Relaxed structures: RbNaZnS2

In RbNaZnS2, every Na atom was replaced by Li or Ag. Each began in the structure of RbNaZnS2, and the atoms and the lattice relaxed within its symmetry.

RbNaZnS2 (C2/c), relaxed in r2SCAN+D4+SOC:
{"group": "C2/c", "cell": {"a": 8.06, "b": 11.651, "c": 6.405, "beta": 123.43}, "sites": [["Na", "4e", 0, 0.239, 0.25], ["Rb", "4e", 0, 0.1214, 0.75], ["S", "8f", 0.1832, 0.393, 0.6285], ["Zn", "4e", 0, 0.4961, 0.75]]}

RbLiZnS2 (C2/c), relaxed in r2SCAN+D4+SOC:
{"group": "C2/c", "cell": {"a": 7.498, "b": 11.13, "c": 6.305, "beta": 123.08}, "sites": [["Li", "4e", 0, 0.2437, 0.25], ["Rb", "4e", 0, 0.1255, 0.75], ["S", "8f", 0.1835, 0.3805, 0.6162], ["Zn", "4e", 0, 0.4957, 0.75]]}

RbAgZnS2 (C2/c), relaxed in r2SCAN+D4+SOC:
{"group": "C2/c", "cell": {"a": 7.884, "b": 11.039, "c": 6.46, "beta": 122.78}, "sites": [["Ag", "4e", 0, 0.2378, 0.25], ["Rb", "4e", 0, 0.1277, 0.75], ["S", "8f", 0.1852, 0.3891, 0.6264], ["Zn", "4e", 0, 0.4988, 0.75]]}

RbAgZnS2 (C2/c), held on the lattice of RbNaZnS2, relaxed in r2SCAN+D4+SOC:
{"group": "C2/c", "cell": {"a": 8.058, "b": 11.654, "c": 6.405, "beta": 123.43}, "sites": [["Ag", "4e", 0, 0.2353, 0.25], ["Rb", "4e", 0, 0.1239, 0.75], ["S", "8f", 0.1814, 0.3893, 0.6208], ["Zn", "4e", 0, 0.4958, 0.75]]}
